Relaxed surfaces of ZrSn3O8 (Pmn21)

Miller indices refer to the conventional cell with roughly a = 3.2 Å, b = 19.2 Å, c = 4.8 Å. A slab's termination, or an adsorbate's site, needn't be the most stable one. Unless it was free, the lattice is the bulk crystal's, which may come from another functional.

A (041) slab (64 O, 24 Sn and 8 Zr atoms), relaxed in r2SCAN with the first 40 atoms held:
96
Lattice="3.2145 0 0 0 27.0918 0 0 0 27.9103" pbc="T T F"
Zr 0 0.881 12.229
O 1.607 2.23 12.242
Sn 1.607 4.285 12.197
O 1.607 6.342 12.224
Sn 0 7.649 12.217
O 1.607 8.953 12.211
Sn 1.607 11.013 12.238
O 1.607 26.647 12.227
O 1.607 13.072 12.265
Sn 0 14.377 12.26
O 1.607 15.682 12.255
Sn 1.607 17.742 12.283
O 1.607 19.798 12.302
Sn 0 21.108 12.305
O 1.607 22.425 12.308
Zr 1.607 24.527 12.289
O 0 4.288 13.514
O 0 11.007 13.544
O 0 17.736 13.588
O 0 24.54 13.637
O 0 0.819 14.348
O 0 7.668 14.273
O 0 14.403 14.32
O 0 21.135 14.363
O 1.607 2.941 15.613
Zr 0 4.267 15.615
O 1.607 5.616 15.629
Sn 1.607 7.671 15.583
O 1.607 9.728 15.61
Sn 0 11.035 15.603
O 1.607 12.339 15.598
Sn 1.607 14.399 15.625
Sn 0 17.763 15.647
O 1.607 19.068 15.642
Zr 1.607 0.821 15.675
O 1.607 16.458 15.651
Sn 1.607 21.128 15.669
O 1.607 23.184 15.689
Sn 0 24.494 15.692
O 1.607 25.811 15.695
O 0 0.894 7.497
O 0 7.645 7.54
O 0 14.377 7.584
O 0 21.099 7.616
O 1.607 5.502 8.646
O 1.607 23.315 8.643
Sn 1.607 0.876 8.664
O 1.607 3.001 8.684
Sn 1.607 7.628 8.704
O 1.607 9.751 8.711
O 1.607 12.243 8.705
O 1.607 18.974 8.724
Zr 1.607 21.151 8.749
O 1.607 25.854 8.723
Sn 1.607 14.363 8.751
O 1.607 16.478 8.761
Sn 0 4.255 8.895
Sn 0 10.997 8.941
Zr 0 24.576 8.944
Sn 0 17.726 8.982
O 0 0.87 10.146
O 0 7.624 10.156
O 0 14.354 10.201
O 0 21.161 10.267
O 0 4.284 10.884
O 0 11.018 10.934
O 0 24.514 10.927
O 0 17.755 10.973
O 0 7.671 16.923
O 0 14.395 16.926
O 0 0.834 17.034
O 0 21.124 16.973
O 0 4.232 17.687
O 0 11.039 17.66
O 0 17.78 17.706
O 0 24.515 17.747
Zr 0 7.66 18.906
Sn 0 14.403 18.92
Sn 0 0.799 19.022
Sn 0 21.139 18.967
O 1.607 8.931 19.129
Sn 1.607 11.04 19.121
O 1.607 13.161 19.137
Zr 1.607 4.24 19.215
O 1.607 6.397 19.202
O 1.607 15.651 19.157
Sn 1.607 17.769 19.158
O 1.607 19.893 19.201
O 1.607 22.388 19.193
Sn 1.607 24.512 19.202
O 1.607 26.633 19.241
O 1.607 2.051 19.284
O 0 11.073 20.286
O 0 17.764 20.323
O 0 4.222 20.354
O 0 24.496 20.365

A (101) slab (64 O, 24 Sn and 8 Zr atoms), relaxed in r2SCAN with the first 48 atoms held:
96
Lattice="5.7677 0 0 0 19.1582 0 0 0 24.6519" pbc="T T F"
O 4.585 2.184 10.201
O 1.667 2.74 10.178
O 4.538 6.96 10.169
O 1.654 7.47 10.169
O 4.537 11.688 10.169
O 1.654 12.198 10.169
O 4.551 16.418 10.178
O 1.701 16.974 10.201
Zr 2.89 1.239 10.999
Sn 5.764 3.669 10.993
Sn 2.879 6.034 10.992
Sn 5.762 8.397 10.991
Sn 2.879 10.761 10.991
Sn 5.763 13.124 10.992
Sn 2.881 15.489 10.993
Zr 0.006 17.919 10.999
O 1.214 0.303 11.809
O 4.098 4.593 11.809
O 1.22 5.105 11.814
O 4.103 9.323 11.813
O 1.219 9.835 11.813
O 4.104 14.053 11.814
O 1.214 14.565 11.809
O 4.097 18.855 11.809
O 5.644 2.74 12.847
O 2.746 6.96 12.838
O 5.63 7.47 12.838
O 2.746 11.688 12.838
O 5.63 12.198 12.838
O 2.76 16.418 12.847
O 2.793 2.184 12.87
O 5.677 16.974 12.87
Zr 1.098 1.239 13.668
Sn 3.973 3.669 13.662
Sn 1.088 6.034 13.661
Sn 3.971 8.397 13.66
Sn 1.087 10.761 13.66
Sn 3.971 13.124 13.661
Sn 1.089 15.489 13.662
Zr 3.982 17.919 13.668
O 5.19 0.303 14.478
O 2.306 4.593 14.478
O 5.196 5.105 14.483
O 2.312 9.323 14.482
O 5.195 9.835 14.482
O 2.313 14.053 14.483
O 5.19 14.565 14.478
O 2.306 18.855 14.478
O 0.577 6.933 7.436
O 3.457 7.52 7.444
O 0.574 11.638 7.444
O 3.461 12.225 7.436
O 0.529 2.275 7.556
O 3.422 2.72 7.56
O 0.538 16.438 7.56
O 3.413 16.883 7.556
Zr 4.718 1.409 8.337
Sn 1.828 3.558 8.347
Sn 4.724 6.223 8.317
Sn 1.834 8.236 8.318
Sn 4.717 10.922 8.318
Sn 1.84 12.936 8.317
Sn 4.712 15.6 8.347
Zr 1.834 17.75 8.337
O 2.975 0.315 9.117
O 0.126 4.625 9.083
O 3.018 5.142 9.06
O 0.127 9.305 9.062
O 3.01 9.853 9.062
O 0.134 14.016 9.06
O 3.01 14.533 9.083
O 0.091 18.843 9.117
O 1.05 2.189 15.565
O 3.857 2.769 15.581
O 0.956 6.94 15.594
O 3.839 7.482 15.585
O 0.956 11.676 15.585
O 3.84 12.219 15.594
O 0.973 16.389 15.581
O 3.934 16.969 15.565
Zr 5.034 1.086 16.337
Sn 2.151 3.823 16.312
Sn 5.028 5.855 16.339
Sn 2.147 8.56 16.337
Sn 5.031 10.598 16.337
Sn 2.144 13.303 16.339
Sn 5.034 15.335 16.312
Zr 2.15 18.072 16.337
O 3.473 0.196 17.114
O 0.589 18.962 17.114
O 0.515 4.522 17.187
O 3.402 5.137 17.204
O 0.527 9.288 17.203
O 3.41 9.871 17.203
O 0.518 14.021 17.204
O 3.398 14.636 17.187

A (150) slab (80 O, 30 Sn and 10 Zr atoms), relaxed in r2SCAN:
120
Lattice="4.7888 0 0 0 25.0073 0 0 0 28.1998" pbc="T T F"
O 3.699 11.924 7.431
O 3.759 14.948 7.765
O 3.279 17.821 8.111
Zr 2.477 10.613 8.342
O 1.827 8.774 8.409
O 3.88 20.646 8.448
Sn 4.593 13.343 8.519
Sn 2.541 16.145 8.813
O 3.251 23.447 8.77
O 3.902 1.228 9.055
O 0.992 11.656 9.141
Sn 4.59 18.95 9.128
O 3.257 3.995 9.315
O 1.432 14.372 9.301
Sn 2.549 21.754 9.466
O 3.908 6.922 9.559
O 0.88 17.161 9.611
Sn 4.596 24.544 9.776
O 1.477 19.966 9.936
Sn 2.54 2.307 10.047
O 3.418 10.026 9.961
Zr 4.579 5.18 10.19
Zr 2.433 8.053 10.217
O 3.763 12.823 10.29
O 0.875 22.771 10.28
O 1.476 0.545 10.569
O 3.308 15.688 10.632
O 0.936 3.374 10.798
Sn 0.032 11.103 10.93
O 1.502 6.342 11
O 3.841 18.522 10.963
Sn 2.337 13.963 11.195
O 3.294 21.357 11.309
O 0.951 9.337 11.395
Sn 0.009 16.794 11.506
O 3.858 24.183 11.633
O 1.437 12.24 11.83
Sn 2.341 19.621 11.829
O 3.302 1.988 11.905
O 3.89 4.903 12.04
O 0.885 15.041 12.107
Sn 0.016 22.458 12.189
O 3.322 7.873 12.264
O 1.471 17.857 12.426
Sn 2.34 0.26 12.487
Zr 0.105 3.137 12.723
O 3.873 10.785 12.713
O 0.869 20.676 12.747
Zr 2.354 6.151 12.881
O 3.275 13.626 13.015
O 1.478 23.517 13.126
Sn 4.782 8.974 13.197
O 3.873 16.46 13.338
O 0.93 1.369 13.42
O 1.526 4.338 13.622
Sn 2.371 11.856 13.623
O 3.27 19.288 13.655
O 0.884 7.242 13.865
Sn 4.768 14.7 13.94
O 3.868 22.143 14.016
O 1.474 10.095 14.184
Sn 2.374 17.538 14.259
O 3.279 24.996 14.335
O 0.875 12.95 14.545
O 3.92 2.893 14.578
Sn 4.765 20.382 14.577
O 3.325 5.862 14.78
O 1.479 15.778 14.861
Sn 2.388 23.264 15.002
O 3.873 8.721 15.073
O 0.881 18.612 15.185
Zr 4.748 1.08 15.319
Zr 2.499 4.094 15.477
O 3.263 11.562 15.453
O 1.479 21.454 15.487
Sn 4.735 6.971 15.713
O 3.865 14.381 15.774
O 0.927 24.365 15.936
Sn 2.41 9.781 16.011
O 3.28 17.197 16.093
O 1.496 2.328 16.16
O 0.908 5.243 16.295
Sn 4.735 12.617 16.37
O 3.832 19.998 16.369
O 1.463 8.055 16.566
Sn 2.403 15.445 16.694
O 3.346 22.901 16.805
O 0.9 10.881 16.891
Sn 4.731 18.276 17.005
O 3.896 0.889 17.199
O 1.447 13.716 17.237
Sn 2.427 21.135 17.27
O 3.331 3.857 17.402
O 3.871 6.686 17.631
O 0.914 16.55 17.568
O 3.269 9.467 17.92
O 1.368 19.415 17.909
Zr 2.185 2.052 18.01
Zr 0.039 24.185 17.983
Sn 0.146 4.925 18.153
O 1.024 22.212 18.239
O 3.871 12.272 18.264
Sn 2.201 7.694 18.423
O 1.514 0.309 18.641
O 3.274 15.078 18.589
Sn 0.154 10.484 18.734
O 0.863 3.236 18.884
O 3.826 17.866 18.899
O 1.508 6.003 19.145
Sn 2.196 13.288 19.071
O 3.387 20.583 19.058
O 0.856 8.791 19.429
Sn 0.147 16.093 19.387
Sn 2.199 18.895 19.68
O 1.486 11.593 19.752
O 4.221 23.465 19.79
Zr 0.083 21.625 19.857
O 0.885 14.418 20.089
O 1.364 17.29 20.435
O 1.304 20.314 20.768

A (010) slab (16 O, 6 Sn and 2 Zr atoms), relaxed in r2SCAN:
24
Lattice="3.2145 0 0 0 4.7888 0 0 0 33.552" pbc="T T F"
O 0 1.718 7.451
Zr 1.607 2.285 8.459
O 0 3.482 9.312
O 1.607 0.967 9.975
Sn 0 4.744 10.866
O 1.607 3.825 11.79
O 0 1.432 12.302
Sn 1.607 2.352 13.229
O 0 3.271 14.155
O 1.607 0.876 14.667
Sn 0 4.746 15.594
O 1.607 3.826 16.519
O 0 1.431 17.033
Sn 1.607 2.351 17.958
O 0 3.271 18.885
O 1.607 0.876 19.397
Sn 0 4.746 20.323
O 1.607 3.827 21.25
O 0 1.431 21.762
Sn 1.607 2.35 22.686
O 0 3.361 23.577
O 1.607 1.088 24.24
Zr 0 4.68 25.093
O 1.607 4.112 26.101

A (001) slab (48 O, 18 Sn and 6 Zr atoms), relaxed in r2SCAN with the first 32 atoms held:
72
Lattice="3.2145 0 0 0 19.1582 0 0 0 28.8747" pbc="T T F"
O 0 7.47 11.74
O 0 12.198 11.74
O 0 2.74 11.756
O 0 16.974 11.797
O 1.607 0.303 12.289
O 1.607 5.105 12.297
O 1.607 9.835 12.296
O 1.607 14.565 12.289
Zr 0 1.239 13.228
Sn 0 6.034 13.216
Sn 0 10.761 13.215
Sn 0 15.489 13.218
O 1.607 6.96 14.134
O 1.607 11.688 14.134
O 1.607 2.184 14.191
O 1.607 16.418 14.151
O 0 4.593 14.683
O 0 9.323 14.69
O 0 14.053 14.691
O 0 18.855 14.683
Sn 1.607 3.669 15.612
Sn 1.607 8.397 15.61
Sn 1.607 13.124 15.61
Zr 1.607 17.919 15.623
O 0 2.74 16.545
O 0 7.47 16.529
O 0 12.198 16.529
O 0 16.974 16.586
O 1.607 0.303 17.078
O 1.607 5.105 17.086
O 1.607 9.835 17.084
O 1.607 14.565 17.078
O 1.607 0.602 7.426
O 1.607 5.373 7.38
O 1.607 10.1 7.382
O 1.607 14.823 7.372
Zr 0 1.144 8.445
Sn 0 5.975 8.414
Sn 0 10.695 8.415
Sn 0 15.421 8.404
O 1.607 2.316 9.325
O 1.607 7.095 9.262
O 1.607 11.815 9.269
O 1.607 16.549 9.28
O 0 4.655 9.936
O 0 9.375 9.944
O 0 14.108 9.942
O 0 18.882 9.897
Sn 1.607 3.669 10.818
Sn 1.607 8.396 10.828
Sn 1.607 13.124 10.825
Zr 1.607 17.913 10.849
Sn 0 6.027 17.998
Sn 0 10.757 17.998
Sn 0 15.49 17.997
Zr 0 1.225 18.05
O 1.607 7.006 18.884
O 1.607 11.734 18.883
O 1.607 16.454 18.931
O 1.607 2.236 18.962
O 0 14.172 19.544
O 0 4.719 19.558
O 0 9.447 19.554
O 0 19.007 19.567
Sn 1.607 3.616 20.433
Sn 1.607 8.329 20.41
Sn 1.607 13.06 20.406
Zr 1.607 17.813 20.435
O 0 7.736 21.444
O 0 12.47 21.441
O 0 17.23 21.435
O 0 3.044 21.484

A (130) slab (64 O, 24 Sn and 8 Zr atoms), relaxed in r2SCAN:
96
Lattice="4.7888 0 0 0 21.4484 0 0 0 27.5132" pbc="T T F"
O 3.254 18.921 7.559
O 3.972 16.127 7.92
O 3.27 13.348 8.305
Zr 0 20.058 8.324
O 3.905 10.544 8.637
Sn 2.61 17.388 8.647
O 1.388 0.005 8.677
O 3.271 7.727 8.965
Sn 4.631 14.632 9.024
O 0.924 18.551 9.187
O 3.84 4.868 9.296
Sn 2.572 11.849 9.369
O 1.527 15.805 9.54
O 3.5 1.924 9.646
Sn 4.598 9.041 9.695
O 0.898 13.036 9.923
Sn 2.568 6.229 10.024
O 3.858 20.353 10.002
O 1.486 10.236 10.24
Zr 2.351 0.525 10.363
Sn 4.609 3.41 10.369
O 3.317 17.525 10.535
O 0.889 7.423 10.564
O 1.466 4.618 10.886
O 3.887 14.726 10.911
Zr 0.04 18.872 11.212
O 0.963 1.847 11.251
O 3.291 11.909 11.262
Sn 2.36 15.969 11.492
O 3.868 9.088 11.587
O 1.474 20.286 11.626
O 3.286 6.258 11.917
Sn 0.032 13.156 11.853
O 0.942 17.273 12.136
O 3.847 3.435 12.241
Sn 2.33 10.329 12.167
O 3.369 0.528 12.42
Sn 0.031 7.5 12.49
O 1.477 14.429 12.52
Sn 2.317 4.661 12.814
O 0.863 11.575 12.837
O 3.882 19.003 12.977
Sn 0.01 1.809 13.112
O 1.5 8.747 13.157
O 3.301 16.12 13.354
Zr 2.424 20.475 13.427
O 0.866 5.925 13.483
O 3.864 13.299 13.7
O 1.47 3.091 13.813
O 3.261 10.465 14.03
Zr 0.029 17.363 14.086
O 0.906 0.27 14.159
O 3.894 7.643 14.357
Sn 2.405 14.581 14.401
O 1.487 18.835 14.536
O 3.258 4.815 14.677
Sn 4.712 11.729 14.699
O 3.872 1.961 14.993
Sn 2.426 8.889 15.023
O 0.974 15.862 15.093
Sn 4.725 6.061 15.347
O 1.453 12.955 15.272
O 3.336 20.566 15.377
O 0.892 10.132 15.596
Sn 2.426 3.234 15.66
O 1.473 7.302 15.926
O 3.868 17.552 15.887
Sn 4.755 0.421 16.021
O 0.897 4.481 16.251
O 3.358 14.543 16.262
Zr 2.435 18.966 16.301
O 1.492 1.664 16.602
O 3.861 11.772 16.627
O 3.284 8.966 16.949
O 0.922 20.314 16.978
Sn 2.215 12.98 17.144
Zr 4.746 15.865 17.15
O 3.88 6.153 17.273
Sn 0.173 10.16 17.489
O 1.463 17.486 17.511
O 3.292 3.353 17.59
Sn 2.204 7.349 17.818
O 1.106 14.466 17.867
O 3.922 0.585 17.973
Sn 0.177 4.541 18.144
O 1.446 11.522 18.218
O 3.318 19.287 18.326
Sn 2.237 1.758 18.489
O 0.877 8.663 18.548
O 3.782 16.385 18.836
O 1.51 5.846 18.876
Sn 0.216 20.45 18.866
O 0.876 3.042 19.208
Zr 2.394 17.78 19.19
O 1.577 0.263 19.593
O 0.859 18.917 19.954

A (051) slab (64 O, 24 Sn and 8 Zr atoms), relaxed in r2SCAN with the first 43 atoms held:
96
Lattice="3.2145 0 0 0 30.6653 0 0 0 28.7466" pbc="T T F"
Zr 1.607 13.07 11.81
O 0 30.158 11.955
O 1.607 10.983 12.062
Sn 0 9.674 12.204
O 1.607 8.371 12.346
O 0 20.015 12.271
Sn 1.607 6.325 12.554
O 0 23.459 12.652
O 1.607 4.275 12.753
Sn 0 2.979 12.903
O 1.607 1.682 13.052
O 0 13.232 13.149
Sn 1.607 30.298 13.253
O 0 16.66 13.484
O 1.607 28.248 13.453
Sn 0 26.952 13.603
O 1.607 25.654 13.754
O 0 6.464 13.851
Sn 1.607 23.606 13.954
O 0 9.927 14.246
O 1.607 21.569 14.226
Zr 0 20.227 14.362
O 1.607 18.909 14.506
O 0 30.436 14.551
Zr 1.607 16.809 14.802
O 0 3.232 14.947
O 1.607 14.722 15.054
Sn 0 13.413 15.196
O 1.607 12.11 15.338
O 0 23.755 15.263
Sn 1.607 10.065 15.546
O 0 27.198 15.644
O 1.607 8.015 15.745
Sn 0 6.718 15.895
O 1.607 5.421 16.043
O 0 16.971 16.141
Sn 1.607 3.372 16.244
O 1.607 1.322 16.445
O 0 20.4 16.476
Sn 0 0.026 16.594
O 1.607 29.393 16.746
O 0 10.203 16.843
Sn 1.607 27.346 16.946
O 0 9.186 7.554
O 1.607 14.1 8.134
O 0 2.498 8.256
O 1.607 11.543 8.353
Zr 0 12.949 8.45
Zr 1.607 9.459 8.656
O 1.607 7.23 8.898
O 0 26.439 8.955
O 1.607 4.74 9.201
Sn 0 6.034 9.268
Sn 1.607 2.642 9.412
O 1.607 0.51 9.603
O 0 19.686 9.654
O 1.607 28.69 9.875
Sn 0 29.97 9.971
Sn 1.607 26.587 10.113
O 0 9.522 10.192
O 1.607 24.451 10.3
O 0 13.006 10.498
O 1.607 21.967 10.581
Sn 0 23.249 10.665
Sn 1.607 19.863 10.811
O 0 2.746 10.863
O 1.607 17.727 11.135
O 0 6.195 11.265
O 1.607 15.184 11.438
Zr 0 16.52 11.491
O 0 26.697 11.556
O 0 13.648 17.234
Zr 0 23.975 17.246
O 1.607 25.227 17.228
O 0 3.466 17.579
O 1.607 22.736 17.721
O 0 6.909 17.954
Zr 1.607 20.612 17.98
Sn 0 17.151 18.143
O 0 27.433 18.167
O 1.607 18.407 18.265
O 1.607 15.904 18.46
O 0 0.339 18.641
Sn 1.607 13.79 18.68
Sn 0 10.394 18.825
O 1.607 11.663 18.923
O 0 20.665 19.123
O 1.607 9.168 19.205
Sn 1.607 7.038 19.388
Sn 0 3.631 19.556
O 1.607 4.884 19.656
O 0 13.902 19.839
Sn 1.607 0.284 20.02
O 1.607 2.391 20.05
O 0 7.119 20.554
O 0 30.646 21.17

A (031) slab (48 O, 18 Sn and 6 Zr atoms), relaxed in r2SCAN with the first 31 atoms held:
72
Lattice="3.2145 0 0 0 23.9465 0 0 0 28.2507" pbc="T T F"
Zr 1.607 21.522 11.751
O 1.607 23.629 11.989
O 0 14.616 12.077
Zr 0 0.996 12.179
O 0 11.213 12.33
O 1.607 2.329 12.383
Sn 1.607 4.37 12.629
O 1.607 6.402 12.946
Sn 0 7.697 13.124
O 0 21.345 13.088
O 1.607 8.989 13.303
O 0 17.871 13.325
Sn 1.607 11.024 13.621
O 0 4.186 13.933
O 1.607 13.059 13.939
Sn 0 14.351 14.119
O 0 0.634 14.269
O 1.607 15.644 14.298
Sn 1.607 17.679 14.617
O 0 10.834 14.913
O 1.607 19.712 14.927
Sn 0 21.009 15.116
O 0 7.425 15.163
O 1.607 22.312 15.305
Zr 1.607 0.449 15.582
O 1.607 2.556 15.821
O 0 17.489 15.908
Zr 0 3.869 16.011
O 1.607 5.202 16.214
O 0 14.086 16.161
Sn 1.607 7.243 16.46
O 0 1.196 7.515
O 0 8.267 8.485
Sn 1.607 1.433 8.685
O 1.607 3.532 8.785
Sn 0 4.753 9.322
O 1.607 6.006 9.266
O 0 14.937 9.48
Sn 1.607 8.135 9.643
O 1.607 10.233 9.943
O 0 1.375 10.077
Sn 0 11.456 10.346
O 1.607 12.706 10.301
Sn 1.607 14.822 10.641
O 0 21.641 10.565
O 1.607 16.899 10.929
O 0 7.94 11.078
O 0 4.521 11.289
Sn 0 18.119 11.344
O 1.607 19.365 11.302
O 0 0.298 16.924
O 1.607 9.292 16.864
Sn 0 10.599 16.894
O 0 20.741 17.158
O 1.607 11.761 17.314
Sn 1.607 13.915 17.601
O 0 7.184 17.76
O 1.607 15.993 17.948
Sn 0 17.292 17.896
O 0 3.579 18.026
O 1.607 18.471 18.301
Sn 1.607 20.614 18.601
O 0 13.67 18.738
Sn 0 0.063 18.904
O 1.607 22.701 18.934
O 1.607 1.249 19.325
Zr 1.607 3.494 19.577
O 0 20.387 19.747
O 1.607 5.577 19.829
Zr 0 6.993 19.804
O 1.607 8.117 20.182
O 0 3.231 20.684
